Relaxed structures from a DFT study of MoO2Br2 adsorbed on Mo(110) precovered with 7.1 CH3 per nm²

They can include metastable forms and reference structures, such as a clean host or a free molecule. Learned potentials proposed many of the starting structures, and made any amorphous part.

A slab (Br2C8H24Mo65O2), relaxed in rev-vdW-DF2 with the first 32 atoms held:
101
Lattice="10.9074 0 0 -3.6358 10.2836 0 0 0 27.5" pbc="T T F"
Mo 0 0 6
Mo 2.727 0 6
Mo 5.454 0 6
Mo 8.181 0 6
Mo -0.909 2.571 6
Mo 1.818 2.571 6
Mo 4.545 2.571 6
Mo 7.272 2.571 6
Mo -1.818 5.142 6
Mo 0.909 5.142 6
Mo 3.636 5.142 6
Mo 6.363 5.142 6
Mo -2.727 7.713 6
Mo 0 7.713 6
Mo 2.727 7.713 6
Mo 5.454 7.713 6
Mo 0.909 1.285 8.226
Mo 3.636 1.285 8.226
Mo 6.363 1.285 8.226
Mo 9.089 1.285 8.226
Mo 0 3.856 8.226
Mo 2.727 3.856 8.226
Mo 5.454 3.856 8.226
Mo 8.181 3.856 8.226
Mo -0.909 6.427 8.226
Mo 1.818 6.427 8.226
Mo 4.545 6.427 8.226
Mo 7.272 6.427 8.226
Mo -1.818 8.998 8.226
Mo 0.909 8.998 8.226
Mo 3.636 8.998 8.226
Mo 6.363 8.998 8.226
Mo 2.76 0.008 10.41
Mo 4.536 2.575 10.444
Mo 3.622 5.139 10.431
Mo 6.359 5.115 10.42
Mo 8.172 7.666 10.416
Mo 5.444 0.013 10.456
Mo 8.189 0.005 10.512
Mo 10.889 0.003 10.513
Mo -0.908 2.566 10.467
Mo 1.847 2.552 10.478
Mo 7.289 2.565 10.491
Mo 9.094 5.12 10.472
Mo 0.933 5.151 10.477
Mo -0.002 7.725 10.464
Mo 2.721 7.743 10.473
Mo 5.463 7.704 10.451
Mo 4.599 6.5 12.536
Mo 0.888 1.223 12.629
Mo 6.355 1.307 12.601
Mo 0.033 3.733 12.555
Mo 5.497 3.976 12.564
Mo 1.804 6.38 12.606
Mo -1.804 8.94 12.552
Mo 3.642 8.989 12.618
Mo 3.677 1.367 12.696
Mo 8.189 3.908 12.661
Mo 7.381 6.424 12.659
Mo 0.947 8.997 12.728
Mo 2.785 3.885 12.794
Mo -0.819 6.408 12.761
Mo 6.31 9.039 12.818
Mo 8.992 1.26 12.887
O 2.261 0.268 13.804
O 7.803 7.979 13.936
C 9.644 3.233 14.408
C 6.808 4.684 14.438
C 4.73 7.957 14.421
H -0.548 5.436 14.503
C 10.351 0.352 14.567
H -0.169 3.472 14.605
H 5.718 4.433 14.613
C 2.325 5.284 14.62
H 4.666 6.847 14.635
C 7.39 1.15 14.668
H 6.258 1.258 14.672
C 3.463 2.659 14.671
H 1.918 6.332 14.723
Mo -0.95 8.276 14.696
H 0.303 1.038 14.783
H 4.006 1.676 14.788
H 6.871 5.735 14.812
H 7.149 9.664 14.869
H 9.535 2.303 14.968
H 9.102 3.978 15.003
H 5.625 8.26 14.995
H 3.866 8.377 14.972
H 7.549 0.217 15.225
H 2.53 2.518 15.241
H 4.119 3.342 15.227
H 7.312 4.085 15.211
H 1.627 4.677 15.216
H 3.28 5.329 15.165
H 7.689 1.983 15.318
C -0.794 6.256 15.26
H 9.643 0.541 15.388
Br 1.354 9.028 15.404
H -1.738 5.955 15.742
H 0.034 6.152 15.981
Br -2.045 8.979 16.888

A slab (Br2C8H24Mo65O2), relaxed in rev-vdW-DF2 with the first 32 atoms held:
101
Lattice="10.9074 0 0 -3.6358 10.2836 0 0 0 27.5" pbc="T T F"
Mo 0 0 6
Mo 2.727 0 6
Mo 5.454 0 6
Mo 8.181 0 6
Mo -0.909 2.571 6
Mo 1.818 2.571 6
Mo 4.545 2.571 6
Mo 7.272 2.571 6
Mo -1.818 5.142 6
Mo 0.909 5.142 6
Mo 3.636 5.142 6
Mo 6.363 5.142 6
Mo -2.727 7.713 6
Mo 0 7.713 6
Mo 2.727 7.713 6
Mo 5.454 7.713 6
Mo 0.909 1.285 8.226
Mo 3.636 1.285 8.226
Mo 6.363 1.285 8.226
Mo 9.089 1.285 8.226
Mo 0 3.856 8.226
Mo 2.727 3.856 8.226
Mo 5.454 3.856 8.226
Mo 8.181 3.856 8.226
Mo -0.909 6.427 8.226
Mo 1.818 6.427 8.226
Mo 4.545 6.427 8.226
Mo 7.272 6.427 8.226
Mo -1.818 8.998 8.226
Mo 0.909 8.998 8.226
Mo 3.636 8.998 8.226
Mo 6.363 8.998 8.226
Mo 2.76 0.008 10.41
Mo 4.536 2.575 10.444
Mo 3.623 5.139 10.431
Mo 6.359 5.115 10.42
Mo 8.172 7.665 10.417
Mo 5.445 0.013 10.456
Mo 8.189 0.005 10.512
Mo 10.89 0.003 10.512
Mo -0.908 2.566 10.468
Mo 1.847 2.552 10.478
Mo 7.289 2.565 10.491
Mo 9.094 5.119 10.472
Mo 0.934 5.151 10.477
Mo -0.001 7.725 10.464
Mo 2.721 7.743 10.473
Mo 5.463 7.704 10.451
Mo 4.599 6.498 12.536
Mo 0.887 1.222 12.628
Mo 6.356 1.306 12.601
Mo 0.033 3.732 12.556
Mo 5.498 3.975 12.565
Mo 1.804 6.379 12.607
Mo -1.802 8.94 12.554
Mo 3.642 8.988 12.619
Mo 3.677 1.366 12.696
Mo 8.189 3.908 12.661
Mo 7.38 6.423 12.658
Mo 0.948 8.995 12.729
Mo 2.786 3.884 12.794
Mo -0.818 6.406 12.76
Mo 6.311 9.038 12.817
Mo 8.992 1.26 12.887
O 2.262 0.27 13.804
O 7.805 7.977 13.934
C 9.645 3.229 14.408
C 6.809 4.686 14.439
C 4.733 7.955 14.421
H -0.555 5.434 14.504
C 10.351 0.35 14.565
H -0.169 3.468 14.606
H 5.719 4.434 14.614
C 2.325 5.281 14.621
H 4.666 6.845 14.634
C 7.388 1.149 14.668
H 6.256 1.253 14.673
C 3.469 2.658 14.669
H 1.917 6.329 14.726
Mo -0.949 8.276 14.698
H 0.304 1.036 14.782
H 4.012 1.675 14.784
H 6.87 5.738 14.811
H 7.15 9.662 14.868
H 9.535 2.299 14.968
H 9.103 3.974 15.004
H 5.63 8.255 14.995
H 3.871 8.378 14.974
H 7.551 0.217 15.226
H 2.535 2.516 15.24
H 4.126 3.341 15.224
H 7.313 4.09 15.215
H 1.627 4.672 15.216
H 3.279 5.325 15.167
H 7.687 1.984 15.316
C -0.799 6.256 15.261
H 9.643 0.538 15.385
Br 1.357 9.022 15.405
H -1.745 5.959 15.741
H 0.027 6.148 15.983
Br -2.05 8.98 16.885

A slab (Br2C8H24Mo65O2), relaxed in rev-vdW-DF2 with the first 32 atoms held:
101
Lattice="10.9074 0 0 -3.6358 10.2836 0 0 0 27.5" pbc="T T F"
Mo 0 0 6
Mo 2.727 0 6
Mo 5.454 0 6
Mo 8.181 0 6
Mo -0.909 2.571 6
Mo 1.818 2.571 6
Mo 4.545 2.571 6
Mo 7.272 2.571 6
Mo -1.818 5.142 6
Mo 0.909 5.142 6
Mo 3.636 5.142 6
Mo 6.363 5.142 6
Mo -2.727 7.713 6
Mo 0 7.713 6
Mo 2.727 7.713 6
Mo 5.454 7.713 6
Mo 0.909 1.285 8.226
Mo 3.636 1.285 8.226
Mo 6.363 1.285 8.226
Mo 9.089 1.285 8.226
Mo 0 3.856 8.226
Mo 2.727 3.856 8.226
Mo 5.454 3.856 8.226
Mo 8.181 3.856 8.226
Mo -0.909 6.427 8.226
Mo 1.818 6.427 8.226
Mo 4.545 6.427 8.226
Mo 7.272 6.427 8.226
Mo -1.818 8.998 8.226
Mo 0.909 8.998 8.226
Mo 3.636 8.998 8.226
Mo 6.363 8.998 8.226
Mo 2.763 0.008 10.414
Mo -0.903 2.561 10.445
Mo 6.343 5.13 10.422
Mo 9.082 5.13 10.446
Mo 8.17 7.669 10.411
Mo 1.853 2.562 10.467
Mo 4.548 2.58 10.482
Mo 7.257 2.569 10.463
Mo 3.65 5.141 10.481
Mo 0.934 5.151 10.481
Mo -0.008 7.715 10.461
Mo 2.712 7.741 10.454
Mo 5.45 7.707 10.487
Mo -3.625 10.281 10.476
Mo 1.815 10.281 10.462
Mo 4.551 10.271 10.494
Mo 8.215 3.916 12.538
Mo -1.806 8.91 12.533
Mo 0.906 1.239 12.617
Mo 6.414 1.315 12.617
Mo 0.024 3.755 12.571
Mo 1.821 6.397 12.608
Mo 4.585 6.43 12.553
Mo 3.638 1.326 12.697
Mo 9.145 1.307 12.656
Mo 5.537 3.833 12.738
Mo 7.331 6.419 12.666
Mo 0.972 8.976 12.734
Mo 3.665 9.046 12.689
Mo 2.726 3.838 12.798
Mo -0.856 6.388 12.763
Mo 6.245 9.06 12.838
O 2.235 0.218 13.793
O 7.775 8.021 13.916
C 9.355 3.209 14.346
C 5.741 5.661 14.393
C 10.406 0.499 14.464
H -0.561 5.404 14.506
C 6.275 2.53 14.614
C 2.288 5.306 14.617
H 6.67 1.459 14.667
C 3.164 2.61 14.7
H -0.511 3.426 14.712
H 8.737 4.052 14.74
H 1.894 6.358 14.728
Mo -0.978 8.257 14.693
C 4.671 8.732 14.726
H 0.289 1.239 14.754
H 5.583 4.656 14.839
H 6.715 5.99 14.828
H 7.202 9.839 14.844
H 3.685 1.636 14.876
H 9.035 2.336 14.927
H 4.981 6.299 14.882
H 3.949 7.959 15.036
H 7.067 3.086 15.128
H 9.582 0.695 15.165
H 2.17 2.463 15.152
H 1.564 4.701 15.183
H 3.225 5.318 15.188
H 5.632 8.415 15.168
H 4.385 9.67 15.231
H 5.415 2.5 15.289
H 3.728 3.32 15.317
C -0.815 6.232 15.263
Br 1.316 9.068 15.396
H -1.748 5.914 15.754
H 0.021 6.141 15.978
Br -2.123 8.952 16.863

A slab (Br2C8H24Mo65O2), relaxed in rev-vdW-DF2 with the first 32 atoms held:
101
Lattice="10.9074 0 0 -3.6358 10.2836 0 0 0 27.5" pbc="T T F"
Mo 0 0 6
Mo 2.727 0 6
Mo 5.454 0 6
Mo 8.181 0 6
Mo -0.909 2.571 6
Mo 1.818 2.571 6
Mo 4.545 2.571 6
Mo 7.272 2.571 6
Mo -1.818 5.142 6
Mo 0.909 5.142 6
Mo 3.636 5.142 6
Mo 6.363 5.142 6
Mo -2.727 7.713 6
Mo 0 7.713 6
Mo 2.727 7.713 6
Mo 5.454 7.713 6
Mo 0.909 1.285 8.226
Mo 3.636 1.285 8.226
Mo 6.363 1.285 8.226
Mo 9.089 1.285 8.226
Mo 0 3.856 8.226
Mo 2.727 3.856 8.226
Mo 5.454 3.856 8.226
Mo 8.181 3.856 8.226
Mo -0.909 6.427 8.226
Mo 1.818 6.427 8.226
Mo 4.545 6.427 8.226
Mo 7.272 6.427 8.226
Mo -1.818 8.998 8.226
Mo 0.909 8.998 8.226
Mo 3.636 8.998 8.226
Mo 6.363 8.998 8.226
Mo 7.28 2.527 10.441
Mo -0.876 2.575 10.445
Mo 4.551 2.564 10.43
Mo 3.641 5.149 10.439
Mo 6.366 5.139 10.429
Mo 8.136 7.702 10.442
Mo 2.718 0.006 10.459
Mo 5.426 0.016 10.482
Mo 10.88 0.015 10.46
Mo 1.814 2.571 10.467
Mo -1.815 5.138 10.469
Mo 0.916 5.17 10.458
Mo 0.008 7.705 10.466
Mo 2.728 7.715 10.491
Mo 5.474 7.703 10.5
Mo 4.568 10.27 10.485
Mo 5.477 3.784 12.506
Mo 2.728 3.885 12.544
Mo -1.886 9.034 12.467
Mo 9.004 1.288 12.608
Mo 8.23 3.86 12.562
Mo -0.888 6.445 12.607
Mo 3.579 8.98 12.555
Mo 6.413 1.286 12.717
Mo 0.891 1.41 12.747
Mo 0.006 3.854 12.727
Mo 1.872 6.367 12.705
Mo 4.565 6.396 12.698
Mo 3.642 1.283 12.765
Mo 7.287 6.306 12.799
Mo 6.376 8.763 12.847
Mo 0.965 8.993 12.797
O -0.694 8.171 13.877
O -2.965 10.03 13.943
C 5.133 2.336 14.344
C 3.173 5.331 14.409
C 4.559 8.22 14.44
C 0.216 5.731 14.464
C 7.962 1.137 14.647
H 5.197 3.443 14.573
H 8.014 3.698 14.64
C 7.707 4.779 14.607
Mo -0.938 10.071 14.624
H 4.067 2.088 14.672
C 0.167 2.607 14.675
H 2.941 4.249 14.659
H 4.268 5.394 14.651
H 0.942 6.532 14.749
H 3.571 8.653 14.729
H 8.966 0.674 14.812
C 7.285 7.504 14.798
H 5.297 8.869 14.947
H -0.012 1.578 15.022
H -0.762 3.132 14.969
H 0.557 4.816 14.957
H -0.688 6.057 15.009
H -2.565 7.312 15.027
H 4.61 7.268 14.99
H 7.273 0.397 15.079
H 5.716 1.865 15.15
H 6.738 4.782 15.127
H 7.141 8.539 15.132
H 2.684 5.895 15.218
H 7.919 2.028 15.289
H 0.999 2.974 15.291
H 8.439 5.283 15.25
H 6.651 6.883 15.442
Br 1.337 9.345 15.583
Br 2.301 1.057 16.734

A slab (Br2C8H24Mo65O2), relaxed in rev-vdW-DF2 with the first 32 atoms held:
101
Lattice="10.9074 0 0 -3.6358 10.2836 0 0 0 27.5" pbc="T T F"
Mo 0 0 6
Mo 2.727 0 6
Mo 5.454 0 6
Mo 8.181 0 6
Mo -0.909 2.571 6
Mo 1.818 2.571 6
Mo 4.545 2.571 6
Mo 7.272 2.571 6
Mo -1.818 5.142 6
Mo 0.909 5.142 6
Mo 3.636 5.142 6
Mo 6.363 5.142 6
Mo -2.727 7.713 6
Mo 0 7.713 6
Mo 2.727 7.713 6
Mo 5.454 7.713 6
Mo 0.909 1.285 8.226
Mo 3.636 1.285 8.226
Mo 6.363 1.285 8.226
Mo 9.089 1.285 8.226
Mo 0 3.856 8.226
Mo 2.727 3.856 8.226
Mo 5.454 3.856 8.226
Mo 8.181 3.856 8.226
Mo -0.909 6.427 8.226
Mo 1.818 6.427 8.226
Mo 4.545 6.427 8.226
Mo 7.272 6.427 8.226
Mo -1.818 8.998 8.226
Mo 0.909 8.998 8.226
Mo 3.636 8.998 8.226
Mo 6.363 8.998 8.226
Mo 10.898 0.019 10.424
Mo 9.961 2.572 10.444
Mo 9.059 5.136 10.439
Mo -2.721 7.719 10.441
Mo -0.019 7.719 10.449
Mo 4.561 10.262 10.444
Mo 2.74 0.012 10.47
Mo 1.807 2.562 10.468
Mo 4.541 2.597 10.491
Mo 7.284 2.573 10.465
Mo 0.9 5.135 10.463
Mo 3.619 5.12 10.456
Mo 6.407 5.126 10.497
Mo 2.699 7.71 10.513
Mo 5.444 7.723 10.465
Mo 1.81 10.279 10.468
Mo 6.348 1.303 12.474
Mo -0.931 6.489 12.537
Mo 0.901 1.365 12.566
Mo 0.008 3.919 12.583
Mo 4.613 6.403 12.554
Mo -1.884 8.984 12.59
Mo 6.433 9.038 12.559
Mo 3.552 1.287 12.721
Mo 9.094 1.339 12.726
Mo 5.363 3.794 12.722
Mo 7.187 6.389 12.716
Mo 1.787 6.524 12.679
Mo 2.647 3.927 12.76
Mo 8.24 3.855 12.802
Mo 0.871 9.082 12.755
Mo 3.496 8.97 12.888
O 3.365 7.138 13.978
O 5.117 9.857 13.956
C 5.503 2.103 14.39
C 0.252 7.275 14.374
C 2.23 1.192 14.581
H 6.305 1.359 14.594
C 1.12 4.161 14.605
H -0.001 4.316 14.639
C 3.92 4.374 14.586
C 7.791 5.103 14.633
H -0.674 6.667 14.615
Mo 5.274 7.897 14.561
H 1.105 1.242 14.687
C 8.849 2.449 14.727
H 5 4.658 14.699
H 7.248 6.098 14.745
H 0.004 8.256 14.826
C 2.229 9.382 14.78
H 9.598 1.633 14.887
H 4.586 1.696 14.861
H 1.257 9.908 14.923
H 5.818 2.946 15.02
H 3.449 5.286 14.959
H 1.033 6.85 15.028
H 2.481 0.243 15.077
H 1.476 5.049 15.139
Br 7.747 8.742 15.12
H 2.577 2.014 15.223
H 9.34 3.299 15.21
H 8.736 5.274 15.177
H 7.969 2.188 15.332
H 1.304 3.304 15.259
H 3.741 3.579 15.325
H 7.157 4.481 15.286
H 2.956 10.059 15.252
H 2.211 8.464 15.379
Br 5.204 6.783 16.793

A slab (Br2C8H24Mo65O2, net moment 0.4 μB), relaxed in rev-vdW-DF2 with the first 32 atoms held:
101
Lattice="10.9074 0 0 -3.6358 10.2836 0 0 0 27.5" pbc="T T F"
Mo 0 0 6
Mo 2.727 0 6
Mo 5.454 0 6
Mo 8.181 0 6
Mo -0.909 2.571 6
Mo 1.818 2.571 6
Mo 4.545 2.571 6
Mo 7.272 2.571 6
Mo -1.818 5.142 6
Mo 0.909 5.142 6
Mo 3.636 5.142 6
Mo 6.363 5.142 6
Mo -2.727 7.713 6
Mo 0 7.713 6
Mo 2.727 7.713 6
Mo 5.454 7.713 6
Mo 0.909 1.285 8.226
Mo 3.636 1.285 8.226
Mo 6.363 1.285 8.226
Mo 9.089 1.285 8.226
Mo 0 3.856 8.226
Mo 2.727 3.856 8.226
Mo 5.454 3.856 8.226
Mo 8.181 3.856 8.226
Mo -0.909 6.427 8.226
Mo 1.818 6.427 8.226
Mo 4.545 6.427 8.226
Mo 7.272 6.427 8.226
Mo -1.818 8.998 8.226
Mo 0.909 8.998 8.226
Mo 3.636 8.998 8.226
Mo 6.363 8.998 8.226
Mo 2.716 0.016 10.446
Mo 8.186 0.003 10.443
Mo -0.901 2.578 10.445
Mo 7.261 10.275 10.449
Mo 5.439 0.013 10.481
Mo 1.831 2.541 10.458
Mo 4.552 2.574 10.473
Mo 7.257 2.563 10.455
Mo 0.9 5.147 10.482
Mo 3.623 5.144 10.492
Mo 6.371 5.144 10.457
Mo 9.092 5.13 10.455
Mo -2.693 7.711 10.452
Mo 0.013 7.702 10.491
Mo 2.708 7.732 10.451
Mo 5.444 7.716 10.464
Mo 9.057 1.247 12.602
Mo 0.934 1.303 12.614
Mo 6.356 1.337 12.587
Mo -0.009 3.829 12.586
Mo 2.715 3.934 12.622
Mo 8.232 3.854 12.616
Mo 4.552 6.446 12.592
Mo 7.2 6.396 12.603
Mo -1.866 8.925 12.613
Mo 6.365 8.983 12.589
Mo 0.903 9.059 12.56
Mo 5.503 3.85 12.701
Mo -0.958 6.436 12.746
Mo 3.622 8.989 12.685
Mo 3.568 1.305 12.78
Mo 1.849 6.406 12.792
C -1.198 4.457 14.407
C 5.75 5.749 14.379
C 1.964 8.313 14.405
C 5.318 9.934 14.361
C 5.338 1.991 14.47
C 2.151 1.33 14.646
C -1.486 7.704 14.628
H 9.094 0.735 14.677
H 1.017 1.231 14.71
H 8.711 4.032 14.734
H 2.818 4.095 14.727
C 2.359 5.127 14.668
H 6.747 6.161 14.713
H -1.861 8.771 14.716
H 1.695 7.321 14.838
H 1.164 9.006 14.784
H 6.196 9.416 14.83
H 6.205 1.413 14.882
H 4.436 1.465 14.86
H -0.449 3.774 14.88
H 5.699 4.772 14.903
H -1.119 5.42 14.943
H 5.021 6.408 14.907
H 5.349 2.955 15.013
H 2.881 8.594 14.961
H 4.449 9.596 14.953
H 2.496 0.454 15.221
H 2.346 2.231 15.248
H 1.425 5.049 15.248
H -2.254 7.157 15.197
H -0.56 7.705 15.227
H 3.078 5.72 15.253
O 4.754 7.832 16.786
O 7.204 6.486 17.16
Br 7.391 9.847 17.585
Mo 6.185 7.733 17.727
Br 5.647 7.411 20.066

A slab (C8H24Mo64), relaxed in rev-vdW-DF2 with the first 32 atoms held:
96
Lattice="10.9074 0 0 -3.6358 10.2836 0 0 0 27.5" pbc="T T F"
Mo 0 0 6
Mo 2.727 0 6
Mo 5.454 0 6
Mo 8.181 0 6
Mo -0.909 2.571 6
Mo 1.818 2.571 6
Mo 4.545 2.571 6
Mo 7.272 2.571 6
Mo -1.818 5.142 6
Mo 0.909 5.142 6
Mo 3.636 5.142 6
Mo 6.363 5.142 6
Mo -2.727 7.713 6
Mo 0 7.713 6
Mo 2.727 7.713 6
Mo 5.454 7.713 6
Mo 0.909 1.285 8.226
Mo 3.636 1.285 8.226
Mo 6.363 1.285 8.226
Mo 9.089 1.285 8.226
Mo 0 3.856 8.226
Mo 2.727 3.856 8.226
Mo 5.454 3.856 8.226
Mo 8.181 3.856 8.226
Mo -0.909 6.427 8.226
Mo 1.818 6.427 8.226
Mo 4.545 6.427 8.226
Mo 7.272 6.427 8.226
Mo -1.818 8.998 8.226
Mo 0.909 8.998 8.226
Mo 3.636 8.998 8.226
Mo 6.363 8.998 8.226
Mo 5.439 0.005 10.437
Mo 1.843 2.561 10.445
Mo 3.63 5.133 10.444
Mo 2.727 7.734 10.449
Mo 8.189 0.007 10.506
Mo 10.898 0.004 10.467
Mo -0.902 2.575 10.478
Mo 4.519 2.565 10.471
Mo 7.268 2.559 10.479
Mo 0.941 5.135 10.466
Mo 6.366 5.13 10.455
Mo 9.093 5.12 10.464
Mo -2.728 7.726 10.457
Mo 0.008 7.706 10.458
Mo 5.467 7.714 10.451
Mo -0.905 10.276 10.46
Mo 4.571 6.487 12.547
Mo 0.866 1.217 12.573
Mo 3.668 1.322 12.642
Mo 6.364 1.308 12.63
Mo 0.011 3.815 12.595
Mo 5.528 3.958 12.596
Mo 1.833 6.357 12.614
Mo 7.306 6.408 12.619
Mo -0.869 6.48 12.607
Mo -1.799 8.965 12.607
Mo 0.915 8.967 12.625
Mo 3.559 8.966 12.595
Mo 9.004 1.232 12.724
Mo 8.267 3.914 12.731
Mo 6.38 8.965 12.721
Mo 2.754 3.859 12.79
C 10.489 0.478 14.422
C 6.905 4.795 14.409
C 4.667 8.011 14.379
C -0.608 8.191 14.382
H 0.614 0.908 14.636
C 7.499 1.251 14.646
C -1.102 3.989 14.608
H 5.824 4.51 14.622
C 2.296 5.258 14.643
H 3.618 1.423 14.746
C 3.263 2.5 14.651
H -0.034 3.648 14.731
H 6.933 5.904 14.673
H 1.94 6.337 14.718
H 4.57 6.934 14.693
H 0.391 8.597 14.728
H 6.371 1.324 14.751
H -0.631 7.138 14.772
H 3.77 8.508 14.834
H 6.967 9.71 14.796
H 5.548 8.367 14.948
H -1.366 8.739 14.99
H -1.182 4.952 15.139
H 7.754 0.337 15.201
H 9.848 0.978 15.164
H 7.845 2.115 15.23
H 2.322 2.513 15.224
H 4.025 3.059 15.217
H 9.267 3.233 15.196
H 7.455 4.332 15.241
H 3.258 5.268 15.181
H 1.569 4.71 15.259
